Relaxed structures: Cmcm BaZnOS(010) on P63/mmc Na3P(10-11)

4 cells of BaZnOS(010) on 2 of Na3P(10-11), with [201] along [1-210]; the film is strained by +0.8% and −1.5% in the plane and +0.5% along its normal. The learned potential PET-MAD placed the film on the substrate, for up to three pairs of terminations. DFT then relaxed up to 6 Å on each side of the interface, with the rest of the substrate held and the rest of the film rigid, and the same atoms of each slab alone.

The interface (24 Ba, 72 Na, 24 O, 24 P, 24 S and 24 Zn atoms), relaxed in r2SCAN+rVV10:
192
Lattice="-9.7981 0 0 -2.4495 -9.7104 0 0 0 56" pbc="T T F"
Na -9.79 -5.51 7.183
Na -4.891 -5.51 7.183
Na -7.35 -2.72 7.32
Na -2.451 -2.72 7.32
Na -7.349 -9.428 7.466
Na -2.45 -9.428 7.466
P -9.8 -8.014 8.328
P -4.901 -8.014 8.328
P -9.799 -2.858 8.689
P -4.9 -2.858 8.689
Na -7.349 -7.206 9.407
Na -2.45 -7.206 9.407
Na -7.342 -0.744 9.583
Na -2.443 -0.744 9.583
Na -9.801 -5.394 10.187
Na -4.902 -5.394 10.187
Na -7.351 -3.535 10.555
Na -2.452 -3.535 10.555
Na -9.797 -1.574 11.315
Na -4.898 -1.574 11.315
Na -9.8 -8.02 11.357
Na -4.901 -8.02 11.357
P -7.35 -6.029 12.001
P -2.451 -6.029 12.001
P -7.349 -0.904 12.591
P -2.45 -0.904 12.591
Na -7.349 -8.674 13.22
Na -2.45 -8.674 13.22
Na -9.798 -5.451 13.227
Na -4.899 -5.451 13.227
Na -7.349 -3.51 13.857
Na -2.45 -3.51 13.857
Na -9.798 -1.61 14.506
Na -4.899 -1.61 14.506
Na -9.798 -9.379 15.135
Na -4.899 -9.379 15.135
Na -7.349 -6.156 15.142
Na -2.45 -6.156 15.142
P -9.798 -4.215 15.771
P -4.899 -4.215 15.771
P -7.349 -8.761 16.407
P -2.45 -8.761 16.407
Na -9.798 -6.82 17.037
Na -4.899 -6.82 17.037
Na -7.349 -3.597 17.044
Na -2.45 -3.597 17.044
Na -9.798 -1.656 17.673
Na -4.899 -1.656 17.673
Na -9.798 -9.466 18.322
Na -4.899 -9.466 18.322
Na -7.349 -7.525 18.952
Na -2.45 -7.525 18.952
Na -9.798 -4.302 18.958
Na -4.899 -4.302 18.958
P -7.349 -2.361 19.588
P -2.45 -2.361 19.588
P -9.798 -6.907 20.224
P -4.899 -6.907 20.224
Na -7.349 -4.966 20.853
Na -2.45 -4.966 20.853
Na -9.798 -1.743 20.86
Na -4.899 -1.743 20.86
Na -9.798 -9.513 21.489
Na -4.899 -9.513 21.489
Na -7.349 -7.613 22.139
Na -2.45 -7.613 22.139
Na -9.798 -5.672 22.768
Na -4.899 -5.672 22.768
Na -7.349 -2.449 22.775
Na -2.45 -2.449 22.775
P -9.798 -0.507 23.404
P -4.899 -0.507 23.404
P -2.465 -5.053 24.038
P -7.332 -5.088 24.058
Na -9.786 -9.374 24.599
Na -4.856 -3.151 24.58
Na -9.854 -3.048 24.713
Na -2.457 -0.053 24.748
Na -2.608 -7.637 25.268
Na -7.234 -7.704 25.503
Na -9.779 -5.78 25.849
Na -4.937 -5.78 25.844
Na -5.334 -0.885 26.639
Na -9.534 -0.529 26.578
Na -7.34 -3.976 26.699
Na -2.501 -4.084 26.786
P -4.795 -8.357 27.122
P -9.668 -8.261 27.408
P -9.867 -3.034 27.59
Na -2.387 -1.417 28.137
P -4.88 -3.381 28.168
Na -2.384 -7.959 28.595
Na -7.165 -8.576 28.777
Na -4.845 -6.099 28.84
Na -9.819 -5.44 28.934
Na -7.47 -2.065 28.932
S -2.147 -6.027 30.892
S -5.261 -8.322 30.976
S -5.914 -0.945 31.032
S -8.789 -3.651 31.099
Ba -4.062 -3.447 31.675
Ba -0.899 -1.173 32.069
Zn -6.753 -9.551 32.21
Ba -10.121 -8.369 32.175
Zn -3.676 -7.178 32.184
Zn -10.447 -4.79 32.18
Zn -7.326 -2.309 32.224
Ba -7.026 -5.95 32.294
O -2.757 -8.444 33.414
O -6.31 -3.504 33.432
O -1.572 -3.52 33.369
O -3.336 -1.128 33.358
O -7.664 -8.363 33.532
O -9.548 -6.023 33.489
O -4.57 -5.949 33.456
O -8.33 -1.124 33.471
Zn -2.504 -2.356 34.642
Zn -11.674 -9.624 34.743
Zn -5.415 -4.686 34.71
Ba -5.197 -8.4 34.831
Zn -8.605 -7.18 34.803
Ba -2.176 -5.935 34.819
Ba -8.9 -3.527 34.812
Ba -5.801 -1.119 34.812
S -7.026 -5.92 35.91
S -0.963 -1.138 35.927
S -10.143 -8.407 35.969
S -3.957 -3.51 35.997
S -6.746 -9.599 37.394
S -3.684 -7.171 37.394
S -10.42 -4.744 37.394
S -7.358 -2.316 37.394
Ba -11.645 -9.599 38.512
Ba -8.583 -7.171 38.512
Ba -5.521 -4.744 38.512
Ba -2.459 -2.316 38.512
Zn -5.215 -8.386 38.624
Zn -2.153 -5.958 38.624
Zn -8.889 -3.531 38.624
Zn -5.827 -1.103 38.624
O -9.195 -9.601 39.891
O -4.297 -9.6 39.892
O -11.033 -7.173 39.892
O -6.133 -7.174 39.891
O -7.971 -4.745 39.892
O -3.071 -4.746 39.891
O -9.807 -2.318 39.891
O -4.909 -2.317 39.892
Zn -10.113 -8.387 41.159
Zn -7.051 -5.959 41.159
Zn -3.989 -3.532 41.159
Zn -0.927 -1.104 41.159
Ba -6.745 -9.6 41.271
Ba -3.683 -7.172 41.271
Ba -10.419 -4.745 41.271
Ba -7.357 -2.317 41.271
S -11.645 -9.599 42.388
S -8.583 -7.171 42.388
S -5.521 -4.744 42.388
S -2.459 -2.316 42.388
S -5.215 -8.385 43.844
S -2.153 -5.957 43.844
S -8.889 -3.53 43.844
S -5.827 -1.102 43.844
Zn -6.747 -9.598 45.049
Ba -10.109 -8.378 44.986
Zn -3.685 -7.17 45.049
Ba -7.047 -5.95 44.986
Zn -10.421 -4.742 45.049
Ba -3.985 -3.523 44.986
Zn -7.359 -2.315 45.049
Ba -0.923 -1.095 44.986
O -7.648 -8.412 46.345
O -2.786 -8.365 46.343
O -4.586 -5.985 46.345
O -9.523 -5.937 46.343
O -1.524 -3.557 46.345
O -6.461 -3.509 46.343
O -8.26 -1.13 46.345
O -3.399 -1.082 46.343
Zn -11.644 -9.601 47.637
Ba -5.212 -8.386 47.644
Zn -8.582 -7.173 47.637
Ba -2.15 -5.958 47.644
Zn -5.52 -4.745 47.637
Ba -8.886 -3.531 47.644
Zn -2.459 -2.318 47.637
Ba -5.824 -1.103 47.644
S -10.114 -8.384 48.816
S -7.053 -5.956 48.816
S -3.991 -3.529 48.816
S -0.929 -1.101 48.816

The strained slab of Cmcm BaZnOS(010) alone (24 Ba, 24 O, 24 S and 24 Zn atoms), relaxed in r2SCAN+rVV10:
96
Lattice="-9.7981 0 0 -2.4495 -9.7104 0 0 0 32" pbc="T T F"
S -5.207 -8.399 7.09
S -2.146 -5.969 7.088
S -8.88 -3.545 7.09
S -5.82 -1.115 7.089
Zn -6.736 -9.616 8.268
Ba -10.105 -8.397 8.264
Zn -3.674 -7.188 8.268
Ba -7.04 -5.974 8.267
Zn -10.41 -4.761 8.268
Ba -3.98 -3.542 8.265
Zn -7.348 -2.333 8.267
Ba -0.916 -1.119 8.265
O -7.675 -8.382 9.567
O -2.734 -8.43 9.555
O -9.472 -6.006 9.554
O -4.614 -5.952 9.566
O -6.408 -3.575 9.555
O -1.551 -3.525 9.565
O -8.289 -1.097 9.565
O -3.348 -1.15 9.553
Zn -11.636 -9.614 10.861
Ba -5.204 -8.395 10.908
Zn -8.575 -7.187 10.861
Ba -2.143 -5.966 10.908
Zn -5.512 -4.758 10.861
Ba -8.879 -3.539 10.908
Zn -2.45 -2.331 10.861
Ba -5.817 -1.11 10.908
S -10.107 -8.399 12.071
S -7.045 -5.971 12.069
S -3.982 -3.543 12.071
S -0.921 -1.116 12.07
S -6.737 -9.612 13.49
S -3.675 -7.184 13.49
S -10.411 -4.757 13.49
S -7.349 -2.329 13.49
Ba -11.636 -9.612 14.608
Ba -8.574 -7.185 14.608
Ba -5.512 -4.757 14.608
Ba -2.45 -2.329 14.608
Zn -5.206 -8.399 14.719
Zn -2.144 -5.971 14.719
Zn -8.88 -3.544 14.719
Zn -5.818 -1.116 14.719
O -9.186 -9.614 15.986
O -4.288 -9.613 15.987
O -11.024 -7.186 15.987
O -6.124 -7.187 15.986
O -7.962 -4.758 15.987
O -3.062 -4.759 15.986
O -9.798 -2.332 15.986
O -4.901 -2.331 15.987
Zn -10.104 -8.4 17.255
Zn -7.042 -5.972 17.255
Zn -3.981 -3.545 17.255
Zn -0.919 -1.117 17.255
Ba -6.736 -9.613 17.366
Ba -3.674 -7.185 17.366
Ba -10.411 -4.758 17.366
Ba -7.349 -2.33 17.366
S -11.636 -9.612 18.483
S -8.574 -7.185 18.483
S -5.512 -4.757 18.483
S -2.45 -2.329 18.483
S -5.206 -8.398 19.94
S -2.144 -5.971 19.94
S -8.88 -3.543 19.94
S -5.818 -1.115 19.94
Zn -6.738 -9.611 21.145
Ba -10.1 -8.391 21.082
Zn -3.676 -7.183 21.145
Ba -7.039 -5.964 21.082
Zn -10.412 -4.756 21.145
Ba -3.977 -3.536 21.082
Zn -7.35 -2.328 21.145
Ba -0.915 -1.108 21.082
O -7.639 -8.426 22.441
O -2.778 -8.378 22.439
O -9.514 -5.95 22.439
O -4.577 -5.998 22.441
O -1.515 -3.571 22.441
O -6.452 -3.523 22.439
O -8.251 -1.143 22.441
O -3.39 -1.095 22.439
Zn -11.636 -9.614 23.732
Ba -5.203 -8.399 23.739
Zn -8.574 -7.186 23.732
Ba -2.141 -5.972 23.739
Zn -5.512 -4.759 23.732
Ba -8.877 -3.544 23.739
Zn -2.45 -2.331 23.732
Ba -5.816 -1.117 23.739
S -10.106 -8.397 24.912
S -7.044 -5.97 24.912
S -3.982 -3.542 24.912
S -0.92 -1.114 24.912

The interface (24 Ba, 72 Na, 24 O, 24 P, 24 S and 24 Zn atoms), relaxed in r2SCAN+rVV10:
192
Lattice="-9.7981 0 0 -2.4495 -9.7104 0 0 0 56" pbc="T T F"
Na -7.352 -7.022 6.833
Na -2.453 -7.022 6.833
Na -7.353 -3.172 7.512
Na -2.454 -3.172 7.512
Na -9.794 -0.304 7.471
Na -4.895 -0.304 7.471
P -9.802 -8.051 8.082
P -4.903 -8.051 8.082
P -9.801 -2.752 8.866
P -4.902 -2.752 8.866
Na -9.801 -5.5 9.548
Na -4.902 -5.5 9.548
Na -7.344 -0.812 9.584
Na -2.445 -0.812 9.584
Na -7.349 -7.742 9.695
Na -2.45 -7.742 9.695
Na -7.351 -3.633 10.701
Na -2.452 -3.633 10.701
Na -9.798 -1.627 11.431
Na -4.899 -1.627 11.431
Na -9.799 -7.898 11.529
Na -4.899 -7.898 11.529
P -7.35 -6.149 12.03
P -2.451 -6.149 12.03
P -7.349 -0.904 12.631
P -2.45 -0.904 12.631
Na -7.349 -8.674 13.261
Na -2.45 -8.674 13.261
Na -9.798 -5.451 13.267
Na -4.899 -5.451 13.267
Na -7.349 -3.51 13.897
Na -2.45 -3.51 13.897
Na -9.798 -1.61 14.546
Na -4.899 -1.61 14.546
Na -9.798 -9.379 15.176
Na -4.899 -9.379 15.176
Na -7.349 -6.156 15.182
Na -2.45 -6.156 15.182
P -9.798 -4.215 15.812
P -4.899 -4.215 15.812
P -7.349 -8.761 16.448
P -2.45 -8.761 16.448
Na -9.798 -6.82 17.077
Na -4.899 -6.82 17.077
Na -7.349 -3.597 17.084
Na -2.45 -3.597 17.084
Na -9.798 -1.656 17.713
Na -4.899 -1.656 17.713
Na -9.798 -9.466 18.363
Na -4.899 -9.466 18.363
Na -7.349 -7.525 18.992
Na -2.45 -7.525 18.992
Na -9.798 -4.302 18.999
Na -4.899 -4.302 18.999
P -7.349 -2.361 19.628
P -2.45 -2.361 19.628
P -9.798 -6.907 20.264
P -4.899 -6.907 20.264
Na -7.349 -4.966 20.893
Na -2.45 -4.966 20.893
Na -9.798 -1.743 20.9
Na -4.899 -1.743 20.9
Na -9.798 -9.513 21.529
Na -4.899 -9.513 21.529
Na -7.349 -7.613 22.179
Na -2.45 -7.613 22.179
Na -9.798 -5.672 22.808
Na -4.899 -5.672 22.808
Na -7.349 -2.449 22.815
Na -2.45 -2.449 22.815
P -9.798 -0.507 23.444
P -4.899 -0.507 23.444
P -7.327 -4.961 24.024
P -2.465 -4.979 24.081
Na -9.797 -3.338 24.442
Na -9.789 -9.612 24.648
Na -4.899 -9.351 24.694
Na -4.903 -3.131 24.658
Na -7.637 -7.375 25.415
Na -2.209 -7.447 25.473
Na -4.834 -5.688 26.354
Na -7.457 -3.534 26.459
Na -2.357 -3.497 26.491
Na -9.799 -0.624 26.542
Na -4.857 -0.476 26.477
P -9.794 -8.491 27.176
P -4.854 -8.356 27.416
Na -9.865 -5.744 27.42
P -4.926 -2.957 27.695
Na -7.32 -1.219 28.576
Na -7.432 -7.988 28.688
P -9.617 -3.261 28.679
Na -2.442 -1.118 28.698
Na -2.324 -8.21 28.752
Na -6.805 -4.476 29.225
Na -3.079 -3.95 29.435
S -8.101 -6.825 31.242
S -11.238 -9.19 31.272
S -5.057 -4.445 31.403
S -2.188 -1.823 31.378
Ba -9.957 -4.239 32.058
Ba -6.944 -1.928 32.437
Ba -6.347 -9.184 32.533
Zn -9.693 -7.977 32.455
Zn -6.647 -5.627 32.537
Zn -0.519 -0.683 32.472
Ba -3.257 -6.809 32.559
Zn -3.61 -3.12 32.571
O -10.612 -6.766 33.744
O -7.589 -4.332 33.71
O -9.376 -1.951 33.693
O -8.783 -9.231 33.758
O -3.881 -9.182 33.811
O -5.736 -6.827 33.841
O -2.618 -4.346 33.763
O -4.571 -1.932 33.83
Zn -1.665 -5.513 35.003
Zn -8.521 -3.168 34.99
Ba -11.227 -9.209 35.134
Zn -4.798 -8.004 35.126
Ba -8.207 -6.76 35.139
Ba -2.029 -1.941 35.123
Zn -5.458 -0.713 35.09
Ba -5.124 -4.353 35.16
S -3.234 -6.755 36.25
S -6.352 -9.22 36.292
S -9.997 -4.337 36.303
S -6.997 -1.939 36.266
S -9.708 -7.991 37.719
S -6.646 -5.564 37.719
S -3.584 -3.136 37.719
S -0.522 -0.708 37.719
Ba -4.809 -7.991 38.837
Ba -1.747 -5.564 38.837
Ba -8.483 -3.136 38.837
Ba -5.421 -0.708 38.837
Zn -11.239 -9.206 38.948
Zn -8.177 -6.778 38.948
Zn -5.115 -4.351 38.948
Zn -2.053 -1.923 38.948
O -7.259 -7.992 40.216
O -2.359 -7.994 40.215
O -9.095 -5.566 40.215
O -4.197 -5.565 40.216
O -6.033 -3.138 40.215
O -1.135 -3.137 40.216
O -7.872 -0.71 40.216
O -2.971 -0.711 40.215
Zn -6.339 -9.207 41.483
Zn -3.277 -6.779 41.483
Zn -10.014 -4.352 41.483
Zn -6.952 -1.924 41.483
Ba -9.707 -7.992 41.595
Ba -6.646 -5.564 41.595
Ba -3.584 -3.137 41.595
Ba -0.522 -0.709 41.595
S -4.809 -7.991 42.712
S -1.747 -5.564 42.712
S -8.483 -3.136 42.712
S -5.421 -0.709 42.712
S -11.239 -9.205 44.169
S -8.177 -6.777 44.169
S -5.115 -4.35 44.169
S -2.053 -1.922 44.169
Ba -6.335 -9.198 45.311
Ba -3.273 -6.77 45.311
Ba -10.01 -4.343 45.311
Ba -6.948 -1.915 45.311
Zn -9.709 -7.99 45.373
Zn -6.647 -5.562 45.373
Zn -3.585 -3.135 45.373
Zn -0.523 -0.707 45.373
O -8.811 -9.185 46.667
O -3.874 -9.232 46.67
O -10.61 -6.805 46.67
O -5.749 -6.757 46.667
O -7.548 -4.377 46.67
O -2.687 -4.329 46.667
O -9.423 -1.902 46.667
O -4.486 -1.95 46.67
Ba -11.236 -9.206 47.968
Zn -4.809 -7.993 47.961
Ba -8.174 -6.778 47.968
Zn -1.747 -5.565 47.961
Ba -5.112 -4.351 47.968
Zn -8.483 -3.138 47.961
Ba -2.051 -1.923 47.968
Zn -5.421 -0.71 47.961
S -6.341 -9.204 49.141
S -3.279 -6.776 49.141
S -10.015 -4.349 49.141
S -6.953 -1.921 49.141
